Relaxed surfaces of Mg2InCr3S8 (R-3m)

Miller indices refer to the conventional cell with roughly a = 7.3 Å, c = 18.0 Å. A slab's termination, or an adsorbate's site, needn't be the most stable one. Unless it was free, the lattice is the bulk crystal's, which may come from another functional.

A (0001) slab with H added as an adsorbate (12 Cr, 1 H, 4 In, 8 Mg and 32 S atoms, net moment 0.9 μB), relaxed in RPBE with the first 39 atoms held:
57
Lattice="7.3705 0 0 0 12.7661 0 0 0 26.5793" pbc="T T F"
In 3.685 10.63 5.689
S 0 2.364 7.526
S 1.667 5.228 7.562
S 5.703 5.228 7.562
S 3.685 8.664 7.617
S 1.977 11.624 7.611
S 5.394 11.624 7.611
S 3.685 2.136 7.75
S 0 8.517 7.714
Mg 3.685 6.303 8.331
Mg 0 0.118 8.358
Cr 1.8 3.233 8.811
Cr 5.571 3.233 8.811
Cr 0 6.338 8.821
Cr 1.849 9.575 8.89
Cr 5.521 9.575 8.89
Cr 3.685 12.757 8.887
S 0 4.256 10.16
S 3.685 10.642 10.189
S 1.918 1.112 10.288
S 5.452 1.112 10.288
S 3.685 4.155 10.297
S 1.75 7.5 10.291
S 5.621 7.5 10.291
S 0 10.538 10.291
Mg 3.685 6.389 11.462
Mg 0 12.758 11.486
In 3.685 2.128 12.041
In 0 8.511 12.04
Mg 0 4.264 12.595
Mg 3.685 10.633 12.619
S 3.685 0.1 13.784
S 1.918 3.143 13.793
S 5.452 3.143 13.793
S 0 6.484 13.79
S 1.75 9.522 13.79
S 5.62 9.522 13.79
S 0 0 13.921
S 3.685 6.38 13.892
Cr 5.544 1.131 15.187
Cr 3.675 4.267 15.197
Cr 1.851 7.416 15.201
Cr 5.528 7.439 15.19
Cr 0.052 10.623 15.191
Cr 1.782 1.035 15.259
Mg 0.006 4.116 15.777
Mg 3.437 10.622 15.78
S 3.678 2.143 16.35
S 0.011 8.493 16.376
S 5.584 11.744 16.391
S 1.977 5.387 16.486
S 5.397 5.394 16.468
S 3.691 8.316 16.499
S 7.329 1.87 16.582
S 1.567 11.813 16.608
H 5.886 11.935 17.698
In 3.7 6.331 18.453

A (0001) slab (12 Cr, 4 In, 8 Mg and 32 S atoms), relaxed in RPBE with the first 39 atoms held:
56
Lattice="7.3705 0 0 0 12.7661 0 0 0 26.5793" pbc="T T F"
In 3.685 10.63 5.689
S 0 2.364 7.526
S 1.667 5.228 7.562
S 5.703 5.228 7.562
S 3.685 8.664 7.617
S 1.977 11.624 7.611
S 5.394 11.624 7.611
S 3.685 2.136 7.75
S 0 8.517 7.714
Mg 3.685 6.303 8.331
Mg 0 0.118 8.358
Cr 1.8 3.233 8.811
Cr 5.571 3.233 8.811
Cr 0 6.338 8.821
Cr 1.849 9.575 8.89
Cr 5.521 9.575 8.89
Cr 3.685 12.757 8.887
S 0 4.256 10.16
S 3.685 10.642 10.189
S 1.918 1.112 10.288
S 5.452 1.112 10.288
S 3.685 4.155 10.297
S 1.75 7.5 10.291
S 5.621 7.5 10.291
S 0 10.538 10.291
Mg 3.685 6.389 11.462
Mg 0 12.758 11.486
In 3.685 2.128 12.041
In 0 8.511 12.04
Mg 0 4.264 12.595
Mg 3.685 10.633 12.619
S 3.685 0.1 13.784
S 1.918 3.143 13.793
S 5.452 3.143 13.793
S 0 6.484 13.79
S 1.75 9.522 13.79
S 5.62 9.522 13.79
S 0 0 13.921
S 3.685 6.38 13.892
Cr 3.686 4.266 15.194
Cr 1.849 7.448 15.192
Cr 5.521 7.448 15.19
Cr 1.8 1.023 15.269
Cr 5.572 1.021 15.274
Cr 7.368 10.683 15.26
Mg 7.369 4.136 15.721
Mg 3.677 10.719 15.75
S 3.686 2.12 16.329
S 7.369 8.506 16.367
S 1.977 5.398 16.47
S 5.394 5.4 16.47
S 3.686 8.358 16.465
S 1.663 11.796 16.522
S 5.7 11.793 16.516
S 7.369 1.891 16.557
In 3.684 6.394 18.395
